Relaxed structures from a DFT study of gaseous RhCp(N2); name: (cyclopentadienyl)(dinitrogen)rhodium

They can include metastable forms and fragments. An ion may have rearranged or come apart. Learned potentials proposed many of the starting structures.

The neutral form of RhCp(N2) (5 C, 5 H, 2 N and 1 Rh atoms, triplet), relaxed in ωB97X-D3(BJ):
13
pbc="F F F"
Rh -0.107 -0.811 0.892
C -1.283 0.208 -0.741
C -1.132 1.083 0.383
C 0.263 1.382 0.516
C 0.964 0.689 -0.514
C 0.01 -0.034 -1.29
H -2.224 -0.185 -1.125
H -1.939 1.501 0.984
H 0.708 2.041 1.261
H 2.04 0.714 -0.681
H 0.23 -0.661 -2.154
N 0.929 -2.511 1.193
N 1.541 -3.418 1.278

The cation of RhCp(N2) (5 C, 5 H, 2 N and 1 Rh atoms, charge +1, doublet), relaxed in ωB97X-D3(BJ):
13
pbc="F F F"
Rh -0.165 -0.706 0.888
C -1.315 0.242 -0.767
C -1.123 1.136 0.343
C 0.276 1.437 0.48
C 0.964 0.58 -0.408
C -0.03 -0.166 -1.188
H -2.27 -0.127 -1.141
H -1.924 1.585 0.934
H 0.722 2.121 1.202
H 2.046 0.507 -0.529
H 0.195 -0.881 -1.98
N 0.999 -2.419 1.056
N 1.626 -3.309 1.111

The anion of RhCp(N2) (5 C, 5 H, 2 N and 1 Rh atoms, charge -1, doublet), relaxed in ωB97X-D3(BJ):
13
pbc="F F F"
Rh 0.103 -0.868 0.891
C 0.865 0.512 -0.93
C -0.406 -0.025 -1.309
C -1.383 0.449 -0.392
C -0.703 1.249 0.583
C 0.682 1.323 0.223
H 1.811 0.335 -1.445
H -0.593 -0.682 -2.161
H -2.453 0.24 -0.421
H -1.175 1.785 1.409
H 1.453 1.892 0.743
N 0.72 -2.59 1.275
N 1.08 -3.618 1.533
